Relaxed surfaces of Ta28O33 (Amm2)

Miller indices refer to the conventional cell with roughly a = 16.7 Å, b = 4.2 Å, c = 21.2 Å. A slab's termination, or an adsorbate's site, needn't be the most stable one. Unless it was free, the lattice is the bulk crystal's, which may come from another functional.

A (001) slab (33 O and 28 Ta atoms), relaxed in r2SCAN with the first 12 atoms held:
61
Lattice="4.2039 0 0 0 16.5852 0 0 0 23.7284" pbc="T T F"
Ta 2.102 0 11.334
O 0 0 11.642
O 2.102 2.057 11.74
O 2.102 14.529 11.74
O 0 4.126 11.781
Ta 2.102 4.111 11.773
O 2.102 6.211 11.776
O 0 8.293 11.772
Ta 2.102 8.293 11.776
O 2.102 10.374 11.776
O 0 12.459 11.781
Ta 2.102 12.474 11.773
O 0 0 7.444
O 2.102 2.097 7.491
O 0 4.196 7.544
O 0 12.389 7.544
O 2.102 14.488 7.491
Ta 2.102 0 7.638
O 2.102 6.233 7.563
O 0 8.293 7.574
O 2.102 10.353 7.563
Ta 2.102 4.18 7.654
Ta 2.102 8.293 7.701
Ta 2.102 12.406 7.654
Ta 0 0 9.503
Ta 2.102 2.131 9.542
Ta 2.102 14.454 9.542
O 0 2.099 9.615
Ta 0 4.165 9.596
Ta 2.102 6.217 9.632
Ta 0 8.293 9.619
Ta 2.102 10.368 9.632
Ta 0 12.42 9.596
O 0 14.486 9.615
O 0 6.227 9.744
O 0 10.358 9.744
O 2.102 0 13.296
O 0 1.985 13.841
O 0 6.195 13.811
O 0 10.391 13.811
O 0 14.6 13.841
Ta 2.102 6.194 13.928
Ta 0 8.293 13.916
Ta 2.102 10.392 13.928
Ta 0 4.097 13.964
Ta 0 12.488 13.964
Ta 2.102 2.035 14.066
Ta 2.102 14.55 14.066
Ta 0 0 14.372
Ta 2.102 8.293 15.832
Ta 2.102 4.143 15.911
Ta 2.102 12.442 15.911
O 0 4.165 16.015
O 2.102 6.228 15.976
O 0 8.293 15.959
O 2.102 10.357 15.976
O 0 12.42 16.015
Ta 2.102 0 16.198
O 2.102 2.099 16.16
O 2.102 14.486 16.16
O 0 0 16.325

A (100) slab (33 O and 28 Ta atoms), relaxed in r2SCAN with the first 30 atoms held:
61
Lattice="4.2039 0 0 2.102 10.7497 0 0 0 29.485" pbc="T T F"
O 2.102 0.016 11.576
Ta 4.204 0.008 11.561
Ta 2.102 2.191 11.556
Ta 4.204 4.149 11.619
O 2.102 4.338 11.617
O 4.204 6.436 11.638
Ta 2.102 6.608 11.619
Ta 4.204 8.576 11.619
O 4.204 0.011 13.661
O 2.102 2.053 13.65
Ta 4.204 2.159 13.654
O 4.204 4.199 13.678
O 2.102 6.564 13.679
Ta 2.102 8.617 13.662
O 4.204 8.711 13.68
O 2.102 0.007 15.743
Ta 4.204 0.011 15.743
Ta 2.102 2.17 15.743
Ta 4.204 4.116 15.743
O 2.102 4.317 15.743
O 4.204 6.435 15.743
Ta 2.102 6.636 15.743
Ta 4.204 8.581 15.743
O 4.204 0.011 17.824
O 2.102 2.053 17.835
Ta 4.204 2.159 17.831
O 4.204 4.199 17.807
O 2.102 6.564 17.806
Ta 2.102 8.617 17.823
O 4.204 8.711 17.805
O 0.795 2.986 6.086
O 4.144 10.745 7.076
O 4.191 6.395 7.274
Ta 2.001 2.162 7.401
Ta 4.188 4.102 7.484
O 2.183 4.474 7.479
Ta 4.176 8.578 7.494
Ta 6.229 10.632 7.488
Ta 2.088 6.654 7.611
Ta 4.225 2.168 9.409
O 4.197 0.011 9.485
O 2.134 2.051 9.472
O 4.235 4.232 9.51
O 2.098 6.553 9.545
Ta 2.08 8.633 9.468
O 4.182 8.687 9.533
O 2.102 0.008 19.837
Ta 4.204 4.157 19.941
O 2.102 4.32 19.86
O 4.204 6.446 19.85
Ta 2.102 6.611 19.928
Ta 4.204 8.599 19.946
Ta 4.204 0.007 19.963
Ta 2.102 2.169 19.96
Ta 4.204 2.097 21.865
O 4.204 4.053 21.858
O 2.102 6.704 21.85
Ta 2.102 8.655 21.853
O 4.204 0.003 22.009
O 2.102 2.063 21.981
O 4.204 8.694 21.966

A (011) slab (99 O and 84 Ta atoms), relaxed in r2SCAN with the first 65 atoms held:
183
Lattice="10.9532 0 0 0 16.5852 0 0 0 27.2815" pbc="T T F"
O 5.53 0 11.58
O 5.51 4.188 11.576
O 5.509 8.293 11.576
O 5.51 12.397 11.576
Ta 7.576 0 11.98
O 7.644 2.107 11.993
Ta 7.61 4.169 11.987
O 7.742 6.23 12.013
Ta 7.615 8.293 11.988
O 7.742 10.355 12.013
Ta 7.61 12.416 11.987
O 7.644 14.479 11.993
O 9.623 0 12.38
O 9.759 4.126 12.407
O 9.75 8.293 12.405
O 9.759 12.459 12.407
O 0.8 2 12.797
Ta 0.94 4.106 12.824
O 0.804 6.2 12.798
Ta 0.92 8.293 12.82
O 0.804 10.385 12.798
Ta 0.94 12.479 12.824
O 0.8 14.585 12.797
Ta 1.252 0 12.885
O 3.047 4.167 13.236
O 3.027 8.293 13.232
O 3.047 12.419 13.236
O 3.22 0 13.27
Ta 5.361 0 13.689
O 5.203 2.086 13.658
Ta 5.275 4.169 13.672
O 5.232 6.229 13.663
Ta 5.303 8.293 13.677
O 5.232 10.356 13.663
Ta 5.275 12.416 13.672
O 5.203 14.5 13.658
Ta 7.194 2.15 14.047
Ta 7.194 14.435 14.047
Ta 7.247 6.212 14.057
Ta 7.247 10.373 14.057
Ta 8.917 0 14.384
O 9.315 2.057 14.462
Ta 9.347 4.111 14.468
O 9.351 6.211 14.469
Ta 9.351 8.293 14.469
O 9.351 10.374 14.469
Ta 9.347 12.474 14.468
O 9.315 14.529 14.462
O 10.814 0 14.755
Ta 0.632 2.026 14.906
Ta 0.506 6.204 14.881
Ta 0.506 10.381 14.881
Ta 0.632 14.559 14.906
Ta 2.614 0 15.293
O 2.618 2.099 15.294
Ta 2.458 4.169 15.263
O 2.508 6.228 15.273
Ta 2.426 8.293 15.257
O 2.508 10.357 15.273
Ta 2.458 12.417 15.263
O 2.618 14.486 15.294
O 4.723 0 15.706
O 4.703 4.188 15.702
O 4.702 8.293 15.702
O 4.703 12.397 15.702
O 6.64 4.181 7.534
O 6.64 12.404 7.534
O 6.663 8.293 7.577
O 8.549 2.066 7.81
O 8.549 14.519 7.81
Ta 8.646 0 7.908
O 8.651 6.227 7.893
O 8.651 10.358 7.893
Ta 8.59 4.164 7.969
Ta 8.61 8.293 8.029
Ta 8.59 12.421 7.969
O 10.689 4.117 8.307
O 10.705 8.293 8.314
O 10.689 12.468 8.307
O 10.533 0 8.365
O 1.779 2.025 8.718
O 1.757 6.208 8.7
O 1.757 10.377 8.7
O 1.779 14.56 8.718
Ta 1.782 8.293 8.849
Ta 2.025 0 8.885
Ta 1.775 4.139 8.863
Ta 1.775 12.446 8.863
O 3.964 0 9.1
O 3.861 4.159 9.189
O 3.872 8.293 9.194
O 3.861 12.426 9.189
Ta 6.057 4.167 9.328
Ta 6.057 12.418 9.328
Ta 6.072 8.293 9.365
Ta 6.126 0 9.539
O 6.006 2.048 9.461
O 6.075 6.224 9.52
O 6.075 10.361 9.52
O 6.006 14.538 9.461
Ta 8.027 2.152 9.835
Ta 8.027 14.434 9.835
Ta 8.113 6.202 9.866
Ta 8.113 10.384 9.866
Ta 9.767 0 10.251
Ta 10.187 4.11 10.281
Ta 10.222 8.293 10.289
Ta 10.187 12.476 10.281
O 10.125 2.052 10.398
O 10.192 6.208 10.431
O 10.192 10.377 10.431
O 10.125 14.533 10.398
O 0.744 0 10.55
Ta 1.365 6.215 10.706
Ta 1.365 10.37 10.706
Ta 1.478 2.065 10.752
Ta 1.478 14.52 10.752
Ta 3.449 0 11.135
Ta 3.339 4.186 11.131
Ta 3.319 8.293 11.125
Ta 3.339 12.399 11.131
O 3.431 2.092 11.24
O 3.34 6.232 11.249
O 3.34 10.353 11.249
O 3.431 14.493 11.24
Ta 6.747 0 16.232
O 6.862 2.088 16.151
Ta 6.777 4.155 16.181
O 6.95 6.223 16.152
Ta 6.788 8.293 16.164
O 6.95 10.362 16.152
Ta 6.777 12.43 16.181
O 6.862 14.498 16.151
O 8.906 0 16.497
O 8.939 4.128 16.537
O 8.929 8.293 16.544
O 8.939 12.458 16.537
O 10.945 2.033 16.9
O 10.903 6.207 16.896
O 10.903 10.379 16.896
O 10.945 14.552 16.9
Ta 0.084 4.115 17.006
Ta 0.071 8.293 17.013
Ta 0.084 12.47 17.006
Ta 0.29 0 17.139
O 2.227 4.166 17.346
O 2.227 8.293 17.344
O 2.227 12.419 17.346
O 2.386 0 17.395
Ta 4.498 4.175 17.805
Ta 4.531 8.293 17.807
Ta 4.498 12.41 17.805
Ta 4.479 0 18.046
O 4.443 2.129 18.008
O 4.429 6.238 17.961
O 4.429 10.347 17.961
O 4.443 14.457 18.008
Ta 6.461 2.128 18.149
Ta 6.47 6.208 18.134
Ta 6.47 10.377 18.134
Ta 6.461 14.457 18.149
Ta 8.463 0 18.42
Ta 8.588 4.123 18.526
Ta 8.542 8.293 18.534
Ta 8.588 12.463 18.526
O 8.472 2.022 18.944
Ta 10.622 2.041 18.943
O 8.468 6.2 18.908
Ta 10.608 6.225 18.905
O 8.468 10.386 18.908
Ta 10.608 10.36 18.905
Ta 10.622 14.544 18.943
O 8.472 14.564 18.944
Ta 1.677 4.174 19.237
Ta 1.684 8.293 19.23
Ta 1.677 12.411 19.237
Ta 1.632 0 19.518
O 3.66 0 19.735
O 1.531 2.199 19.749
O 1.562 6.241 19.703
O 1.562 10.344 19.703
O 1.531 14.386 19.749
O 0.048 0 20.487

A (111) slab (99 O and 84 Ta atoms), relaxed in r2SCAN with the first 77 atoms held:
183
Lattice="10.9532 0 0 0.8067 17.0907 0 0 0 28.293" pbc="T T F"
Ta 7.247 8.173 11.66
O 7.644 16.744 11.665
O 4.703 1.774 11.763
O 2.508 3.858 11.839
Ta 5.275 10.249 11.779
Ta 1.252 14.484 12.022
O 9.351 8.075 12.06
Ta 6.803 1.657 12.157
Ta 2.426 5.865 12.322
O 5.203 12.274 12.268
O 3.22 14.392 12.396
O 0.8 16.447 12.419
Ta 0.506 7.982 12.462
O 8.952 1.513 12.554
Ta 9.347 10.113 12.566
Ta 7.194 12.117 12.631
O 6.936 3.65 12.679
O 4.702 5.757 12.754
O 2.508 7.864 12.835
Ta 5.361 14.29 12.802
Ta 0.133 1.393 12.954
O 9.315 12.108 13.056
Ta 6.808 5.658 13.153
Ta 2.458 9.865 13.323
O 5.203 16.322 13.275
O 2.24 1.352 13.369
O 10.951 3.432 13.434
Ta 0.632 12.03 13.494
Ta 8.917 14.123 13.477
O 8.943 5.557 13.558
O 6.936 7.653 13.675
O 4.703 9.741 13.745
Ta 7.194 16.291 13.669
Ta 4.468 1.25 13.792
O 10.814 14.033 13.837
O 2.618 11.866 13.853
Ta 11.066 5.457 13.961
O 9.315 16.1 14.049
Ta 6.803 9.659 14.148
O 4.425 3.251 14.281
O 2.22 5.357 14.361
O 10.951 7.493 14.444
Ta 2.614 13.903 14.359
Ta 11.586 15.963 14.472
Ta 8.541 1.001 14.551
O 8.952 9.6 14.566
Ta 6.44 3.139 14.66
O 6.838 11.66 14.652
Ta 4.496 5.25 14.793
O 4.723 13.804 14.759
O 2.618 15.94 14.867
Ta 11.086 9.519 14.976
O 8.544 3.039 15.059
Ta 6.769 13.707 15.148
Ta 1.651 0.865 15.336
O 4.425 7.256 15.278
O 2.24 9.36 15.361
Ta 10.652 2.932 15.457
O 10.947 11.569 15.458
O 8.816 13.61 15.536
Ta 8.544 5.059 15.561
Ta 6.44 7.177 15.664
O 6.838 15.748 15.669
O 3.896 0.778 15.767
O 1.701 2.862 15.843
Ta 4.468 9.253 15.783
Ta 11.398 13.488 16.026
O 8.544 7.079 16.063
Ta 5.996 0.661 16.161
Ta 1.62 4.869 16.325
O 4.396 11.278 16.272
O 2.413 13.396 16.399
O 10.947 15.451 16.423
Ta 10.652 6.986 16.465
O 8.146 0.517 16.558
Ta 8.541 9.117 16.57
Ta 6.387 11.121 16.634
O 1.822 13.615 7.606
O 6.923 14.075 7.723
O 7.81 0.788 7.808
O 10.843 15.633 7.756
O 5.86 2.818 7.894
Ta 1.859 15.531 8.122
Ta 7.828 2.68 8.266
O 0.995 0.499 8.486
O 3.997 15.454 8.461
O 9.89 2.589 8.609
O 7.821 4.703 8.702
Ta 8.291 13.224 8.799
O 5.793 6.744 8.89
Ta 6.08 15.399 8.868
O 10.241 13.102 8.992
O 5.242 0.271 9.112
Ta 0.97 2.428 9.104
Ta 7.736 6.62 9.309
O 3.067 2.345 9.44
Ta 1.348 13.101 9.36
O 0.93 4.474 9.453
Ta 10.279 15.164 9.482
Ta 7.29 0.246 9.566
Ta 5.241 2.322 9.581
O 9.841 6.574 9.588
O 7.767 8.66 9.676
O 5.637 10.688 9.659
Ta 3.743 11.155 9.768
O 3.487 12.971 9.893
O 9.386 0.044 10.136
Ta 0.934 6.429 10.094
Ta 7.701 10.556 10.171
O 5.241 4.264 10.275
Ta 3.36 15.029 10.341
O 3.009 6.356 10.448
Ta 1.392 17.045 10.442
Ta 9.399 2.07 10.525
O 0.86 8.478 10.465
Ta 7.27 4.172 10.63
Ta 5.222 6.288 10.635
O 9.754 10.561 10.603
O 7.72 12.657 10.644
O 5.535 14.824 10.716
O 3.391 16.953 10.942
Ta 0.816 10.425 10.995
Ta 7.67 14.759 11.044
O 9.357 4.046 11.15
Ta 2.512 1.892 11.314
O 5.222 8.267 11.287
O 2.99 10.309 11.347
Ta 0.524 3.968 11.407
Ta 9.395 6.084 11.499
O 0.875 12.527 11.479
O 9.65 14.623 11.599
O 6.165 2.662 16.68
O 3.849 4.705 16.728
O 1.699 6.868 16.778
Ta 4.523 13.286 16.875
Ta 10.245 0.374 17.003
O 8.566 11.127 17.073
Ta 5.982 4.674 17.203
Ta 1.639 8.936 17.303
O 4.425 15.318 17.328
O 1.448 0.331 17.363
O 10.061 2.394 17.382
Ta 10.68 11.136 17.532
O 8.131 4.584 17.577
O 5.922 6.66 17.627
Ta 8.322 13.114 17.595
Ta 6.441 15.24 17.596
Ta 3.754 0.209 17.801
O 3.917 8.818 17.766
O 1.806 10.892 17.755
Ta 10.236 4.369 18.008
Ta 6.052 8.648 18.194
O 8.521 15.11 18.224
O 1.417 4.207 18.278
O 10.385 6.424 18.423
Ta 1.73 12.877 18.437
Ta 10.631 15.046 18.362
Ta 7.703 0.075 18.454
O 3.651 2.115 18.522
Ta 5.718 2.198 18.599
Ta 3.617 4.104 18.7
O 6.009 10.598 18.673
O 3.865 12.819 18.732
O 8.116 8.493 18.753
Ta 10.227 8.377 18.907
Ta 5.988 12.51 19.041
O 3.303 6.091 19.231
O 1.54 14.846 19.239
Ta 1.667 16.909 19.175
Ta 9.717 1.931 19.344
Ta 3.142 7.942 19.34
O 11.228 12.115 19.31
O 7.633 1.996 19.404
O 1.254 8.478 19.44
O 7.851 12.709 19.479
Ta 7.834 4.464 19.648
Ta 5.455 6.028 19.581
Ta 0.957 3.556 20.131
O 0.68 1.537 20.229
Ta 10.045 5.769 20.349
Ta 7.827 7.194 20.396
O 6.689 5.643 21.06
O 0.556 4.854 21.415
